Relaxed surfaces of LaAl12O19 (P63mc)

Miller indices refer to the conventional cell with roughly a = 5.6 Å, c = 22.3 Å. A slab's termination, or an adsorbate's site, needn't be the most stable one. Unless it was free, the lattice is the bulk crystal's, which may come from another functional.

A (10-11) slab (72 Al, 6 La and 114 O atoms, net moment 2 μB), relaxed in r2SCAN with the first 95 atoms held:
192
Lattice="5.5673 0 0 -2.7332 22.6824 0 0 0 31.1782" pbc="T T F"
Al 2.738 4.405 12.174
Al 1.324 1.908 12.471
Al 4.151 1.886 12.467
La 2.766 21.3 12.558
O -0.042 14.369 12.692
O -0.064 21.307 12.732
O -0.055 7.648 12.842
O 2.738 14.406 12.823
O 2.726 7.555 12.856
O -1.43 18.949 12.864
O 1.402 18.984 12.864
O 1.426 5.346 13.145
Al -0.043 16.156 13.082
O 4.031 5.353 13.154
Al -1.425 13.085 13.223
Al 1.315 13.063 13.217
O 2.728 2.942 13.386
Al 2.668 10.119 13.382
O -0.059 2.853 13.49
Al 2.758 17.912 13.472
O 1.3 0.68 13.828
O 4.14 0.669 13.829
O -0.065 12.017 13.798
O 2.726 11.995 13.827
Al -0.058 4.639 13.882
Al -0.03 19.692 13.863
O -1.527 16.49 14.047
O 1.436 16.499 14.042
O 4.199 9.667 14.199
Al 2.708 6.398 14.261
O 1.21 9.63 14.268
Al -0.017 22.279 14.438
Al 2.728 15.229 14.537
Al -0.07 8.179 14.649
Al -0.072 1.397 14.805
O -1.31 20.851 14.817
O 1.268 20.856 14.895
O -1.555 13.926 15.02
O 1.428 13.927 15.013
Al 2.699 3.133 15.201
O 1.329 7.086 15.247
Al -0.084 10.769 15.208
O 2.74 18.376 15.233
O 4.065 7.118 15.261
O -0.046 18.454 15.284
O 2.701 4.916 15.593
Al 2.704 12.558 15.627
O -0.089 4.792 15.677
Al -1.436 17.392 15.849
Al 1.337 17.392 15.848
Al 2.799 20.925 15.826
O 1.204 2.384 15.934
O 4.187 2.386 15.928
Al -0.066 14.301 15.992
O 2.697 0.141 16.241
O 5.474 0.133 16.205
O 1.332 11.499 16.215
O 4.06 11.489 16.21
O 2.721 16.007 16.253
O -0.037 9.174 16.352
O -0.068 16.085 16.381
La 2.7 9.094 16.507
Al 1.295 5.88 16.624
Al 4.068 5.882 16.622
Al -0.096 3.368 16.912
Al 1.317 0.849 17.205
Al 4.058 0.871 17.209
La -0.068 20.263 17.296
O 2.692 13.332 17.43
O 2.67 20.27 17.47
O -0.108 6.518 17.594
O 2.678 6.611 17.58
O -0.096 13.369 17.561
O -1.432 17.947 17.602
O 1.304 17.912 17.602
Al 2.69 15.118 17.82
O 1.197 4.315 17.892
O 4.159 4.309 17.883
Al 1.308 12.048 17.961
Al 4.049 12.026 17.955
O -0.106 1.905 18.124
Al -0.166 9.082 18.12
O 2.674 1.816 18.228
Al -0.076 16.874 18.21
O 2.668 10.98 18.536
Al 2.675 3.602 18.62
O -0.108 10.958 18.565
Al 2.703 18.655 18.601
O -1.428 22.314 18.567
O 1.3 22.326 18.566
O -1.398 15.462 18.78
O 1.207 15.453 18.785
O 1.365 8.63 18.937
Al -0.126 5.36 18.999
O 3.943 8.593 19.006
La -0.373 22.085 7.893
O 2.727 15.34 8.088
O -0.056 15.266 8.182
Al 2.718 17.154 8.199
O -1.485 20.065 8.231
O 1.128 20.161 8.19
O 2.855 22.373 8.186
Al -0.068 11.08 8.405
Al -1.487 14.212 8.623
Al 1.373 14.212 8.623
Al -0.122 19.095 8.802
O 2.725 13.064 9.022
O 1.826 1.43 9.087
O -0.06 13.014 9.121
Al 2.593 20.758 9.096
O -1.356 17.541 9.292
O 1.24 17.547 9.288
O 4.645 2.258 9.35
Al -0.077 7.092 9.474
O 1.391 10.578 9.607
O 4.02 10.576 9.619
Al 0.137 0.764 9.661
Al -0.051 16.276 9.724
Al 2.957 2.327 10.066
Al 2.7 9.212 10.075
Al -0.126 3.924 10.239
O 1.461 21.909 10.251
O 1.284 8.066 10.397
O 4.135 8.076 10.408
Al 2.712 11.794 10.361
O -1.345 14.964 10.385
O 1.239 14.963 10.383
O -1.563 21.849 10.376
O -0.068 19.404 10.57
O 2.703 19.499 10.604
O -0.07 5.87 10.902
Al -0.059 13.542 10.892
O 1.449 3.322 11.108
O 2.725 5.815 11.065
Al -1.469 18.413 11.08
Al 1.335 18.408 11.085
Al -0.02 22.007 11.111
O 4.01 3.407 11.314
Al 2.731 15.345 11.266
O 2.777 1.132 11.545
La -0.096 9.989 11.525
O -1.437 12.494 11.495
O 1.317 12.496 11.49
O -0.043 17.032 11.532
O -0.024 1.099 11.591
O 2.685 10.153 11.679
O 2.738 17.106 11.678
Al 1.363 6.801 11.819
Al 4.084 6.803 11.833
Al 2.708 21.204 19.258
Al -0.025 14.158 19.363
O -1.531 19.808 19.443
O 1.366 19.804 19.446
Al 2.671 0.369 19.542
Al 2.719 7.217 19.493
O -1.307 12.921 19.67
O 1.251 12.888 19.723
Al -0.106 2.164 19.908
O 1.265 6.091 19.959
O 4.11 6.099 20.001
O -0.076 17.336 20.022
O 2.706 17.291 20.132
Al 2.244 9.862 20.2
O -0.086 3.881 20.257
O 2.675 3.696 20.392
Al -0.577 11.307 20.379
Al -1.5 16.148 20.498
Al 1.352 16.157 20.512
Al -0.083 19.725 20.525
O 1.355 1.332 20.576
O 3.996 1.34 20.583
Al 2.748 13.052 20.649
O -0.065 21.701 20.92
O 0.643 10.316 21.03
O 2.725 14.869 21.034
O -0.069 15.081 20.967
O 2.52 8.317 21.058
O 3.301 11.282 21.082
O 2.719 21.723 21.051
La 0.165 7.724 21.358
Al 1.298 4.822 21.488
Al 3.997 4.934 21.528
Al 2.682 2.37 21.741
Al -1.482 22.634 21.837
Al 1.355 22.628 21.838
O -0.108 5.648 22.24
O 2.612 5.595 22.279
O 1.296 3.182 22.55
O 4.038 3.217 22.563
O 2.673 0.71 22.689
O 5.451 0.667 22.901
Al -0.124 2.409 23.003

A (10-12) slab (72 Al, 6 La and 114 O atoms, net moment 2 μB), relaxed in r2SCAN with the first 68 atoms held:
192
Lattice="5.5673 0 0 0.1009 24.1881 0 0 0 29.0393" pbc="T T F"
Al 2.668 8.524 12.263
Al 5.633 20.588 12.333
Al 2.708 4.703 12.397
O 5.526 12.827 12.419
O 2.738 12.838 12.555
Al 2.699 1.317 12.679
Al 1.315 11.444 12.679
Al 4.142 11.464 12.688
O 1.21 7.871 13.036
O 4.199 7.921 12.976
O 5.503 10.304 13.043
Al 5.497 6.373 13.126
O 2.726 10.276 13.067
O 2.798 22.368 13.112
O 5.575 22.367 13.075
O 4.187 0.442 13.245
Al 5.524 14.503 13.151
O 1.204 0.439 13.251
O 2.701 2.989 13.412
O 5.479 2.851 13.47
O 1.329 5.184 13.498
O 4.065 5.213 13.518
O 1.402 17.319 13.492
O 4.138 17.284 13.485
La 2.766 19.65 13.645
O 5.504 19.623 13.817
Al 2.758 16.148 13.878
Al 5.484 8.804 14.182
O 4.041 14.641 14.163
O 1.436 14.652 14.16
Al 1.418 22.873 14.196
Al 4.158 22.894 14.204
Al 5.472 1.213 14.402
Al 2.728 13.309 14.396
Al 1.295 3.733 14.612
Al 4.068 3.734 14.611
O 1.428 11.939 14.609
O 4.013 11.937 14.615
Al 5.537 17.817 14.61
Al 2.704 10.477 14.943
O 5.53 7.015 14.991
La 2.7 6.907 15.127
O 1.332 9.322 15.312
O 4.06 9.314 15.304
O 1.406 21.413 15.293
O 4.134 21.424 15.295
O 5.562 23.728 15.305
O 2.775 23.621 15.389
O 1.197 1.95 15.549
O 4.159 1.945 15.539
Al 5.501 12.114 15.642
O 5.46 4.168 15.688
O 2.678 4.262 15.692
O 2.74 16.259 15.695
Al 5.55 20.242 15.68
O 5.522 16.326 15.761
O 1.268 18.757 15.85
O 4.257 18.767 15.772
Al 2.675 1.107 16.123
Al 1.337 15.173 16.106
Al 4.132 15.173 16.108
O 2.721 13.736 16.232
O 5.499 13.787 16.373
Al 2.763 21.936 16.393
Al 5.401 6.579 16.706
Al 5.442 2.757 16.84
Al 2.799 18.642 16.776
O 2.692 10.882 16.862
Al 5.461 6.717 7.772
Al 5.491 10.519 7.813
O 2.728 14.928 8.115
O 5.51 14.69 8.185
Al 1.392 13.639 8.417
Al 4.062 13.633 8.417
O 2.723 12.417 8.506
Al 5.358 3.291 8.625
O 1.405 9.835 8.636
O 5.507 12.277 8.6
O 5.363 0.036 8.729
O 4.015 9.835 8.653
La 0.848 22.196 8.729
O 2.507 24.086 8.701
O 2.365 18.441 8.764
O 3.966 2.356 8.868
O 1.242 2.468 8.905
Al 2.675 8.363 8.895
Al 2.75 16.644 8.863
O 5.446 5.017 8.96
O 5.073 19.522 9.03
O 1.259 7.234 9.064
O 4.097 7.242 9.065
O 2.688 4.84 9.2
O 2.697 21.169 9.514
Al 3.845 0.462 9.554
Al 2.715 10.852 9.644
Al 0.727 18.454 9.574
Al 1.18 0.773 9.669
O 4.193 16.535 9.828
O 1.242 16.559 9.808
Al 2.661 3.15 9.87
Al 3.508 19.648 9.945
Al 5.495 15.319 9.951
Al 1.338 5.647 10.135
Al 4.032 5.659 10.135
O 1.24 13.897 10.27
O 4.221 13.878 10.277
Al 5.508 12.417 10.49
La 5.451 8.725 10.568
O 2.685 9.016 10.621
O 1.307 23.191 10.843
O 2.644 1.491 10.876
O 1.32 11.293 10.857
O 4.132 11.282 10.863
O 4.118 23.299 10.853
O 5.509 1.349 11.025
O 1.367 3.927 11.166
O 4.033 3.91 11.153
O 5.475 6.303 11.21
Al 2.731 14.076 11.243
Al 2.805 22.041 11.243
O 2.691 6.213 11.31
O 0.142 18.219 11.282
O 2.875 18.232 11.322
O 4.128 20.556 11.497
Al 4.265 17.15 11.631
Al 5.487 3.005 11.693
Al 1.465 17.078 11.7
O 5.541 15.678 11.836
O 1.644 20.567 11.764
Al 5.519 23.85 11.861
O 2.734 15.681 12.005
O 5.503 10.917 16.955
Al 1.261 9.495 17.149
Al 4.027 9.538 17.1
Al 5.565 23.572 17.09
O 3.853 6.084 17.15
O 1.392 6.142 17.264
O 5.362 8.342 17.479
O 2.638 8.41 17.483
O 2.78 20.34 17.488
Al 2.78 4.507 17.553
Al 2.742 12.536 17.552
O 5.55 20.298 17.618
O 1.448 22.634 17.63
O 5.508 1.03 17.748
O 4.108 22.659 17.65
O 2.652 0.886 17.914
O 1.252 3.343 17.938
O 4.056 3.255 17.914
O 1.332 15.314 17.943
O 4.144 15.306 17.946
O 2.771 17.629 18.171
La 5.576 17.778 18.155
Al 5.522 14.182 18.295
O 1.253 12.708 18.521
O 4.239 12.699 18.519
Al 2.222 6.974 18.735
Al 4.149 20.944 18.71
Al 1.39 20.954 18.713
Al 5.568 11.299 18.843
O 4.275 10.053 18.95
Al 2.772 23.443 18.931
O 1.258 10.009 19.001
Al 1.21 1.638 19.06
Al 2.752 15.741 19.144
Al 3.895 1.931 19.21
O 2.705 5.343 19.276
Al 4.974 8.247 19.319
O 2.774 21.737 19.588
O 0.683 7.2 19.741
O 4.192 19.344 19.739
O 1.356 19.353 19.742
O 3.976 0.033 19.929
Al 2.767 9.921 19.908
Al 2.775 18.217 19.914
O 5.54 21.59 19.872
O 1.368 24.127 19.881
O 3.309 8.156 20.026
O 5.403 2.334 20.054
O 2.45 2.478 20.079
La 0.877 4.324 20.11
O 1.452 16.753 20.134
O 5.532 14.311 20.196
O 4.052 16.747 20.15
Al 5.484 23.324 20.178
O 2.751 14.167 20.292
Al 1.415 12.961 20.382
Al 4.089 12.956 20.374
O 2.758 11.645 20.65
O 5.538 11.899 20.612
Al 5.538 16.089 20.987
Al 5.553 19.75 21.03

A (11-22) slab (96 Al, 8 La and 152 O atoms, net moment 3.5 μB), relaxed in r2SCAN with the first 96 atoms held:
256
Lattice="9.6137 0 0 0 22.8588 0 0 0 26.3059" pbc="T T F"
O 0.753 3.205 11.192
O 4.054 14.635 11.192
La 1.603 10.049 11.369
O 6.504 10.113 11.385
La 3.204 21.479 11.369
O 7.916 21.543 11.385
Al 4.731 10.372 11.451
Al 0.076 21.801 11.451
O 4.057 5.482 11.561
O 0.75 16.911 11.561
O 8.864 5.434 11.747
Al 7.992 11.366 11.703
O 5.557 16.864 11.747
Al 6.428 22.795 11.703
O 0.008 0.811 11.925
O 4.788 0.836 11.931
O 4.799 12.24 11.925
O 0.018 12.266 11.931
Al 0.794 6.686 11.961
Al 5.601 6.684 11.969
Al 4.013 18.115 11.961
Al 8.819 18.113 11.969
Al 1.642 1.696 12.149
Al 3.165 13.126 12.149
O 2.38 7.582 12.161
O 7.187 7.567 12.22
O 2.427 19.011 12.161
O 7.234 18.997 12.22
O 3.214 2.824 12.435
O 1.593 14.253 12.435
O 8.132 2.887 12.451
O 6.289 14.316 12.451
Al 6.408 3.443 12.592
O 8.768 9.789 12.578
Al 8.013 14.872 12.592
O 5.652 21.218 12.578
Al 0.006 4.021 12.738
Al 4.801 15.45 12.738
Al 3.215 4.596 12.884
O 3.961 9.706 12.905
Al 1.591 16.026 12.884
O 0.846 21.135 12.905
O 1.503 5.121 13.017
O 6.411 5.213 13.041
O 3.304 16.55 13.017
O 8.01 16.642 13.041
O 2.435 0.487 13.265
O 7.242 0.475 13.314
Al 7.994 6.341 13.327
O 2.372 11.916 13.265
O 7.179 11.904 13.314
Al 6.426 17.77 13.327
Al 4.008 1.378 13.496
Al 8.815 1.367 13.536
O 9.606 7.144 13.53
O 4.821 7.196 13.543
Al 0.799 12.807 13.496
Al 5.606 12.797 13.536
O 4.815 18.574 13.53
O 9.599 18.625 13.543
O 0.753 2.567 13.709
O 4.054 13.996 13.709
Al 3.201 8.107 13.774
Al 1.606 19.536 13.774
O 5.56 2.515 13.915
O 8.861 13.944 13.915
O 1.697 9.423 14.108
La 6.41 9.359 14.092
La 8.011 20.788 14.092
O 3.11 20.852 14.108
Al 9.538 9.681 14.174
Al 4.883 21.111 14.174
O 8.864 4.791 14.283
O 5.557 16.221 14.283
Al 3.186 10.675 14.426
Al 1.621 22.105 14.426
O 4.057 4.744 14.47
O 0.75 16.173 14.47
O 4.815 0.12 14.647
O 9.605 11.55 14.647
O 9.595 0.146 14.654
Al 0.794 5.994 14.692
Al 5.601 5.996 14.684
O 4.825 11.575 14.654
Al 4.013 17.423 14.692
Al 8.819 17.425 14.684
Al 6.449 1.006 14.872
O 2.38 6.877 14.942
O 7.187 6.892 14.884
Al 7.971 12.435 14.872
O 2.427 18.306 14.942
O 7.234 18.321 14.884
O 8.021 2.134 15.158
O 3.325 2.196 15.173
O 1.482 13.626 15.173
O 6.4 13.563 15.158
O 2.567 1.826 7.79
O 2.24 13.255 7.79
O 7.571 1.869 7.868
O 6.85 13.299 7.868
Al 8.099 7.692 7.97
Al 6.321 19.122 7.97
O 0.121 8.46 8.11
O 4.686 19.889 8.11
O 4.777 9.007 8.193
O 0.03 20.437 8.193
Al 3.948 2.687 8.291
Al 9.041 2.759 8.297
O 0.666 3.937 8.336
Al 0.005 10.289 8.298
Al 0.859 14.117 8.291
Al 5.38 14.189 8.297
O 4.14 15.367 8.336
Al 4.802 21.719 8.298
O 5.408 3.767 8.41
O 9.012 15.196 8.41
O 1.876 10.625 8.509
O 2.931 22.055 8.509
Al 3.192 9.418 8.746
La 6.633 10.91 8.67
Al 1.615 20.847 8.746
La 7.787 22.34 8.67
O 8.818 6.28 8.923
O 5.602 17.709 8.923
Al 1.915 0.774 9.026
Al 2.892 12.203 9.026
O 4.194 6.298 9.11
O 0.612 17.727 9.11
O 0.142 1.369 9.209
Al 6.458 2.444 9.239
Al 5.416 7.648 9.22
O 4.665 12.798 9.209
Al 7.963 13.873 9.239
Al 9.004 19.077 9.22
O 4.87 1.514 9.27
Al 0.693 7.296 9.341
O 9.551 12.943 9.27
Al 4.113 18.725 9.341
O 7.109 8.328 9.383
O 7.312 19.758 9.383
O 2.31 8.161 9.556
O 2.497 19.591 9.556
O 8.039 3.498 9.748
O 6.382 14.928 9.748
O 3.278 3.635 9.759
Al 1.56 4.149 9.783
O 1.529 15.064 9.759
Al 3.247 15.578 9.783
Al 4.869 4.787 9.864
Al 9.551 16.216 9.864
Al 8.022 5.29 10.138
O 8.784 10.316 10.108
O 3.709 10.514 10.077
Al 6.398 16.72 10.138
O 5.637 21.745 10.108
O 1.098 21.943 10.077
O 6.353 5.799 10.341
O 1.575 5.898 10.295
O 8.068 17.228 10.341
O 3.232 17.327 10.295
O 7.266 1.141 10.475
O 7.154 12.57 10.475
Al 3.228 6.934 10.609
Al 1.579 18.364 10.609
O 2.548 1.145 10.651
O 2.259 12.575 10.651
Al 4.125 2.106 10.849
Al 8.807 2.065 10.804
Al 0.682 13.536 10.849
Al 5.613 13.494 10.804
O 0.023 7.937 10.887
O 4.776 7.96 10.89
O 0.031 19.39 10.89
O 4.783 19.367 10.887
O 5.576 3.3 11.02
O 8.845 14.729 11.02
Al 7.993 8.791 11.057
Al 6.428 20.221 11.057
Al 1.602 2.689 15.328
O 4.022 9.119 15.267
Al 3.205 14.119 15.328
O 0.785 20.548 15.267
O 8.572 9.105 15.404
O 5.848 20.534 15.404
Al 4.799 3.316 15.456
Al 0.008 14.746 15.456
Al 8.079 3.889 15.693
O 6.34 4.4 15.732
O 1.647 4.473 15.661
Al 6.342 15.318 15.693
O 8.081 15.83 15.732
O 3.16 15.902 15.661
O 7.117 11.186 15.859
O 7.303 22.615 15.859
O 2.224 11.057 15.985
O 2.583 22.487 15.985
Al 3.164 5.657 16.093
Al 1.643 17.086 16.093
Al 8.773 0.752 16.301
O 5.519 1.878 16.303
O 9.551 6.385 16.299
O 4.769 6.453 16.253
Al 5.648 12.182 16.301
O 8.902 13.308 16.303
O 4.87 17.814 16.299
O 0.038 17.883 16.253
Al 4.06 0.607 16.391
Al 0.747 12.037 16.391
O 0.665 1.848 16.553
O 4.142 13.277 16.553
Al 7.847 7.249 16.742
Al 6.574 18.678 16.742
O 6.399 8.824 16.788
O 8.021 20.253 16.788
Al 4.678 9.261 16.943
Al 7.949 9.895 16.946
Al 0.129 20.691 16.943
Al 6.471 21.324 16.946
O 4.121 4.159 17.045
La 1.336 8.342 17.01
O 0.685 15.588 17.045
La 3.47 19.771 17.01
O 8.994 4.028 17.203
Al 5.658 5.275 17.244
O 5.427 15.457 17.203
Al 8.763 16.704 17.244
Al 0.904 5.005 17.315
O 4.835 11 17.332
Al 3.902 16.434 17.315
O 9.586 22.43 17.332
O 2.213 6.198 17.54
Al 3.098 11.295 17.53
O 2.594 17.627 17.54
Al 1.709 22.724 17.53
O 9.056 11.232 17.571
O 5.364 22.661 17.571
O 2.971 1.163 17.837
O 7.896 1.641 17.821
O 7.026 6.082 17.782
O 8.753 8.476 17.76
O 1.835 12.593 17.837
O 6.524 13.071 17.821
O 7.394 17.511 17.782
O 5.667 19.905 17.76
Al 6.111 1.49 17.992
O 3.137 9.448 17.953
Al 8.31 12.92 17.992
O 1.67 20.878 17.953
Al 9.585 2.571 18.123
Al 4.836 14.001 18.123
Al 3.376 2.871 18.287
O 1.671 3.588 18.329
Al 1.431 14.3 18.287
O 3.136 15.017 18.329
O 5.019 2.535 18.878
O 9.402 13.964 18.878
